Relaxed structures from a DFT study of Pt(CH3)3 adsorbed on Pt(111)

They can include metastable forms and reference structures, such as a clean host or a free molecule. Learned potentials proposed many of the starting structures, and made any amorphous part.

A slab (C3H9Pt77), relaxed in rev-vdW-DF2 with the first 38 atoms held:
89
Lattice="12.1874 0 0 -6.0937 10.5546 0 0 0 25" pbc="T T F"
Pt 0 0 6
Pt 4.811 0.555 6
Pt 9.622 1.111 6
Pt 2.245 1.667 6
Pt 7.056 2.222 6
Pt -0.321 2.777 6
Pt 4.49 3.333 6
Pt 9.301 3.889 6
Pt 1.924 4.444 6
Pt 6.735 5 6
Pt -0.641 5.555 6
Pt 4.169 6.111 6
Pt -3.207 6.666 6
Pt 1.604 7.222 6
Pt 6.414 7.777 6
Pt -0.962 8.333 6
Pt 3.849 8.888 6
Pt -3.528 9.444 6
Pt 1.283 9.999 6
Pt 3.207 0.37 8.283
Pt 8.018 0.926 8.283
Pt 0.641 1.481 8.283
Pt 5.452 2.037 8.283
Pt 10.263 2.592 8.283
Pt 2.886 3.148 8.283
Pt 7.697 3.703 8.283
Pt 0.321 4.259 8.283
Pt 5.132 4.814 8.283
Pt -2.245 5.37 8.283
Pt 2.566 5.925 8.283
Pt 7.377 6.481 8.283
Pt 0 7.036 8.283
Pt 4.811 7.592 8.283
Pt -2.566 8.147 8.283
Pt 2.245 8.703 8.283
Pt -5.132 9.258 8.283
Pt -0.321 9.814 8.283
Pt 4.49 10.369 8.283
Pt 1.608 0.181 10.542
Pt 6.418 0.74 10.545
Pt 11.229 1.295 10.542
Pt 3.852 1.849 10.542
Pt 8.664 2.409 10.543
Pt 1.286 2.96 10.544
Pt 6.097 3.518 10.543
Pt -1.278 4.075 10.549
Pt 3.53 4.628 10.542
Pt 8.343 5.187 10.55
Pt 0.963 5.738 10.549
Pt 5.775 6.294 10.544
Pt 3.208 7.405 10.542
Pt -4.165 7.959 10.548
Pt 0.642 8.516 10.548
Pt 5.456 9.072 10.542
Pt -1.919 9.625 10.549
Pt 2.889 10.183 10.542
Pt -1.6 6.85 10.559
Pt 0.007 0.008 12.84
Pt 4.818 0.578 12.842
Pt 9.632 1.118 12.839
Pt 2.254 1.677 12.84
Pt 7.064 2.234 12.84
Pt -0.31 2.775 12.841
Pt 4.498 3.344 12.838
Pt 9.305 3.885 12.841
Pt 1.944 4.448 12.842
Pt 6.734 5.004 12.842
Pt 4.178 6.119 12.84
Pt 1.627 7.234 12.841
Pt 6.411 7.792 12.841
Pt 3.859 8.9 12.839
Pt -3.529 9.466 12.841
Pt 1.3 10.016 12.84
Pt -0.607 5.536 12.853
Pt -3.234 6.67 12.853
Pt -0.942 8.379 12.854
Pt -1.595 6.854 15.02
H -1.238 4.503 16.025
H 0.313 5.429 16.036
H 8.402 5.928 16.039
H -3.802 7.735 16.032
H 0.271 8.331 16.023
H -1.302 9.218 16.033
C -0.758 5.458 16.281
C -3.22 6.838 16.285
C -0.796 8.274 16.279
H -0.915 5.708 17.337
H -2.923 6.845 17.341
H -0.935 8.016 17.336

A slab (C3H9Pt77), relaxed in rev-vdW-DF2 with the first 38 atoms held:
89
Lattice="12.1874 0 0 -6.0937 10.5546 0 0 0 25" pbc="T T F"
Pt 0 0 6
Pt 4.811 0.555 6
Pt 9.622 1.111 6
Pt 2.245 1.667 6
Pt 7.056 2.222 6
Pt -0.321 2.777 6
Pt 4.49 3.333 6
Pt 9.301 3.889 6
Pt 1.924 4.444 6
Pt 6.735 5 6
Pt -0.641 5.555 6
Pt 4.169 6.111 6
Pt -3.207 6.666 6
Pt 1.604 7.222 6
Pt 6.414 7.777 6
Pt -0.962 8.333 6
Pt 3.849 8.888 6
Pt -3.528 9.444 6
Pt 1.283 9.999 6
Pt 3.207 0.37 8.283
Pt 8.018 0.926 8.283
Pt 0.641 1.481 8.283
Pt 5.452 2.037 8.283
Pt 10.263 2.592 8.283
Pt 2.886 3.148 8.283
Pt 7.697 3.703 8.283
Pt 0.321 4.259 8.283
Pt 5.132 4.814 8.283
Pt -2.245 5.37 8.283
Pt 2.566 5.925 8.283
Pt 7.377 6.481 8.283
Pt 0 7.036 8.283
Pt 4.811 7.592 8.283
Pt -2.566 8.147 8.283
Pt 2.245 8.703 8.283
Pt -5.132 9.258 8.283
Pt -0.321 9.814 8.283
Pt 4.49 10.369 8.283
Pt 1.607 0.184 10.542
Pt 6.42 0.742 10.549
Pt 11.227 1.295 10.542
Pt 3.853 1.853 10.549
Pt 8.66 2.405 10.548
Pt 1.285 2.961 10.544
Pt -1.282 4.072 10.542
Pt 3.532 4.625 10.549
Pt 8.339 5.183 10.548
Pt 0.965 5.738 10.542
Pt 5.777 6.292 10.549
Pt -1.601 6.85 10.542
Pt 3.211 7.402 10.542
Pt -4.166 7.961 10.545
Pt 0.645 8.516 10.542
Pt 5.455 9.071 10.542
Pt -1.92 9.63 10.543
Pt 2.89 10.182 10.544
Pt 6.097 3.517 10.559
Pt 0.008 0.011 12.838
Pt 4.815 0.551 12.841
Pt 9.641 1.115 12.841
Pt 2.244 1.671 12.841
Pt -0.313 2.785 12.84
Pt 9.324 3.901 12.841
Pt 1.92 4.458 12.841
Pt -0.632 5.567 12.839
Pt 4.168 6.132 12.841
Pt -3.19 6.683 12.841
Pt 1.61 7.23 12.841
Pt 6.421 7.799 12.841
Pt -0.952 8.34 12.839
Pt 3.858 8.898 12.84
Pt -3.52 9.456 12.839
Pt 1.294 9.996 12.841
Pt 7.087 2.201 12.853
Pt 4.462 3.34 12.853
Pt 6.758 5.044 12.853
Pt 6.101 3.522 15.02
H 6.74 1.231 16.032
H 4.04 2.338 16.034
H 8.165 2.34 16.031
H 3.802 4.129 16.037
H 7.774 5.216 16.029
H 6.103 5.902 16.027
C 7.1 2.239 16.282
C 4.491 3.309 16.285
C 6.721 5.029 16.279
H 6.919 2.472 17.338
H 4.785 3.347 17.34
H 6.608 4.758 17.336

A slab (C3H9Pt77), relaxed in rev-vdW-DF2 with the first 38 atoms held:
89
Lattice="12.1874 0 0 -6.0937 10.5546 0 0 0 25" pbc="T T F"
Pt 0 0 6
Pt 4.811 0.555 6
Pt 9.622 1.111 6
Pt 2.245 1.667 6
Pt 7.056 2.222 6
Pt -0.321 2.777 6
Pt 4.49 3.333 6
Pt 9.301 3.889 6
Pt 1.924 4.444 6
Pt 6.735 5 6
Pt -0.641 5.555 6
Pt 4.169 6.111 6
Pt -3.207 6.666 6
Pt 1.604 7.222 6
Pt 6.414 7.777 6
Pt -0.962 8.333 6
Pt 3.849 8.888 6
Pt -3.528 9.444 6
Pt 1.283 9.999 6
Pt 3.207 0.37 8.283
Pt 8.018 0.926 8.283
Pt 0.641 1.481 8.283
Pt 5.452 2.037 8.283
Pt 10.263 2.592 8.283
Pt 2.886 3.148 8.283
Pt 7.697 3.703 8.283
Pt 0.321 4.259 8.283
Pt 5.132 4.814 8.283
Pt -2.245 5.37 8.283
Pt 2.566 5.925 8.283
Pt 7.377 6.481 8.283
Pt 0 7.036 8.283
Pt 4.811 7.592 8.283
Pt -2.566 8.147 8.283
Pt 2.245 8.703 8.283
Pt -5.132 9.258 8.283
Pt -0.321 9.814 8.283
Pt 4.49 10.369 8.283
Pt 1.606 0.183 10.542
Pt 6.42 0.735 10.546
Pt 11.227 1.294 10.544
Pt 3.853 1.85 10.542
Pt 8.662 2.404 10.544
Pt 1.286 2.962 10.542
Pt 6.097 3.516 10.543
Pt -1.279 4.072 10.542
Pt 3.531 4.629 10.544
Pt 8.341 5.183 10.542
Pt 0.968 5.743 10.546
Pt 5.775 6.295 10.544
Pt -1.599 6.851 10.544
Pt -4.167 7.962 10.542
Pt 5.451 9.071 10.546
Pt -1.92 9.627 10.544
Pt 3.21 7.407 10.554
Pt 0.647 8.517 10.555
Pt 2.889 10.181 10.554
Pt 0.017 0.012 12.839
Pt 4.811 0.571 12.84
Pt 9.636 1.134 12.844
Pt 2.254 1.675 12.837
Pt 7.062 2.241 12.84
Pt -0.311 2.784 12.839
Pt 4.498 3.342 12.841
Pt 9.309 3.901 12.839
Pt 1.933 4.443 12.839
Pt 6.746 5.009 12.839
Pt -0.639 5.558 12.839
Pt 4.188 6.106 12.844
Pt -3.2 6.674 12.838
Pt 6.434 7.783 12.84
Pt -0.969 8.341 12.844
Pt -3.518 9.455 12.84
Pt 1.599 7.198 12.858
Pt 3.893 8.9 12.858
Pt 1.271 10.039 12.858
Pt 2.252 8.712 15.02
H 7.983 0.505 16.031
H 1.985 6.347 16.034
H 0.403 7.218 16.025
H 4.47 7.863 16.029
H 4.427 9.669 16.042
H 0.341 10.129 16.034
C 1.469 7.285 16.282
C 3.875 8.751 16.287
C 1.411 10.103 16.284
H 1.606 7.545 17.339
H 3.58 8.736 17.343
H 1.565 9.852 17.341

A slab (C3H9Pt77), relaxed in rev-vdW-DF2 with the first 38 atoms held:
89
Lattice="12.1874 0 0 -6.0937 10.5546 0 0 0 25" pbc="T T F"
Pt 0 0 6
Pt 4.811 0.555 6
Pt 9.622 1.111 6
Pt 2.245 1.667 6
Pt 7.056 2.222 6
Pt -0.321 2.777 6
Pt 4.49 3.333 6
Pt 9.301 3.889 6
Pt 1.924 4.444 6
Pt 6.735 5 6
Pt -0.641 5.555 6
Pt 4.169 6.111 6
Pt -3.207 6.666 6
Pt 1.604 7.222 6
Pt 6.414 7.777 6
Pt -0.962 8.333 6
Pt 3.849 8.888 6
Pt -3.528 9.444 6
Pt 1.283 9.999 6
Pt 3.207 0.37 8.283
Pt 8.018 0.926 8.283
Pt 0.641 1.481 8.283
Pt 5.452 2.037 8.283
Pt 10.263 2.592 8.283
Pt 2.886 3.148 8.283
Pt 7.697 3.703 8.283
Pt 0.321 4.259 8.283
Pt 5.132 4.814 8.283
Pt -2.245 5.37 8.283
Pt 2.566 5.925 8.283
Pt 7.377 6.481 8.283
Pt 0 7.036 8.283
Pt 4.811 7.592 8.283
Pt -2.566 8.147 8.283
Pt 2.245 8.703 8.283
Pt -5.132 9.258 8.283
Pt -0.321 9.814 8.283
Pt 4.49 10.369 8.283
Pt 1.608 0.184 10.545
Pt 11.228 1.295 10.542
Pt 8.659 2.405 10.546
Pt 1.288 2.96 10.545
Pt -1.28 4.071 10.542
Pt 3.533 4.623 10.546
Pt 8.34 5.181 10.544
Pt 0.967 5.739 10.542
Pt 5.775 6.292 10.545
Pt -1.601 6.85 10.542
Pt 3.21 7.404 10.543
Pt -4.166 7.96 10.543
Pt 0.644 8.517 10.544
Pt 5.455 9.072 10.543
Pt -1.919 9.632 10.547
Pt 2.889 10.183 10.544
Pt 6.417 0.741 10.555
Pt 3.854 1.85 10.555
Pt 6.096 3.514 10.555
Pt 0.007 0.007 12.839
Pt 9.64 1.117 12.84
Pt 2.238 1.674 12.845
Pt -0.312 2.788 12.841
Pt 9.318 3.901 12.84
Pt 1.924 4.459 12.841
Pt 6.748 5.022 12.845
Pt -0.633 5.562 12.838
Pt 4.174 6.129 12.841
Pt -3.198 6.672 12.84
Pt 1.611 7.23 12.841
Pt 6.421 7.788 12.839
Pt -0.954 8.33 12.84
Pt 3.859 8.897 12.84
Pt -3.526 9.446 12.84
Pt 1.302 9.995 12.845
Pt 4.806 0.53 12.859
Pt 7.1 2.234 12.858
Pt 4.476 3.371 12.858
Pt 5.461 2.046 15.019
H 3.741 0.399 16.016
H 7.75 1.386 16.016
H 3.447 3.297 16.045
H 4.905 4.363 16.021
H -0.697 10.231 16.049
H 7.543 3.18 16.051
C 4.794 0.566 16.283
C 7.077 2.213 16.285
C 4.517 3.369 16.284
H 4.894 0.843 17.34
H 6.789 2.159 17.341
H 4.701 3.141 17.341

A slab (C3H9Pt77), relaxed in rev-vdW-DF2 with the first 38 atoms held:
89
Lattice="12.1874 0 0 -6.0937 10.5546 0 0 0 25" pbc="T T F"
Pt 0 0 6
Pt 4.811 0.555 6
Pt 9.622 1.111 6
Pt 2.245 1.667 6
Pt 7.056 2.222 6
Pt -0.321 2.777 6
Pt 4.49 3.333 6
Pt 9.301 3.889 6
Pt 1.924 4.444 6
Pt 6.735 5 6
Pt -0.641 5.555 6
Pt 4.169 6.111 6
Pt -3.207 6.666 6
Pt 1.604 7.222 6
Pt 6.414 7.777 6
Pt -0.962 8.333 6
Pt 3.849 8.888 6
Pt -3.528 9.444 6
Pt 1.283 9.999 6
Pt 3.207 0.37 8.283
Pt 8.018 0.926 8.283
Pt 0.641 1.481 8.283
Pt 5.452 2.037 8.283
Pt 10.263 2.592 8.283
Pt 2.886 3.148 8.283
Pt 7.697 3.703 8.283
Pt 0.321 4.259 8.283
Pt 5.132 4.814 8.283
Pt -2.245 5.37 8.283
Pt 2.566 5.925 8.283
Pt 7.377 6.481 8.283
Pt 0 7.036 8.283
Pt 4.811 7.592 8.283
Pt -2.566 8.147 8.283
Pt 2.245 8.703 8.283
Pt -5.132 9.258 8.283
Pt -0.321 9.814 8.283
Pt 4.49 10.369 8.283
Pt 1.608 0.184 10.544
Pt 11.228 1.295 10.542
Pt 8.658 2.405 10.546
Pt 1.288 2.96 10.544
Pt -1.28 4.071 10.542
Pt 3.533 4.624 10.546
Pt 8.34 5.182 10.544
Pt 0.967 5.739 10.541
Pt 5.776 6.293 10.544
Pt -1.601 6.85 10.542
Pt 3.21 7.404 10.543
Pt -4.166 7.961 10.543
Pt 0.645 8.518 10.544
Pt 5.455 9.072 10.542
Pt -1.919 9.632 10.546
Pt 2.889 10.183 10.543
Pt 6.418 0.742 10.554
Pt 3.854 1.85 10.555
Pt 6.096 3.515 10.554
Pt 0.007 0.008 12.838
Pt 9.64 1.118 12.84
Pt 2.238 1.674 12.844
Pt -0.312 2.789 12.84
Pt 9.318 3.902 12.84
Pt 1.923 4.459 12.84
Pt 6.748 5.023 12.845
Pt -0.633 5.563 12.837
Pt 4.174 6.128 12.84
Pt -3.198 6.673 12.839
Pt 1.611 7.23 12.841
Pt 6.421 7.789 12.839
Pt -0.953 8.331 12.839
Pt 3.859 8.898 12.839
Pt -3.525 9.447 12.839
Pt 1.302 9.996 12.844
Pt 4.808 0.531 12.858
Pt 7.099 2.236 12.859
Pt 4.476 3.371 12.858
Pt 5.459 2.045 15.02
H 3.944 0.213 16.04
H 7.801 1.659 16.047
H 3.301 3.052 16.014
H 7.397 3.42 16.028
H 4.633 4.273 16.048
H -0.426 10.229 16.016
C 4.98 0.49 16.281
C 7.039 2.414 16.288
C 4.351 3.237 16.283
H 5.08 0.765 17.338
H 6.748 2.359 17.344
H 4.535 3.007 17.339
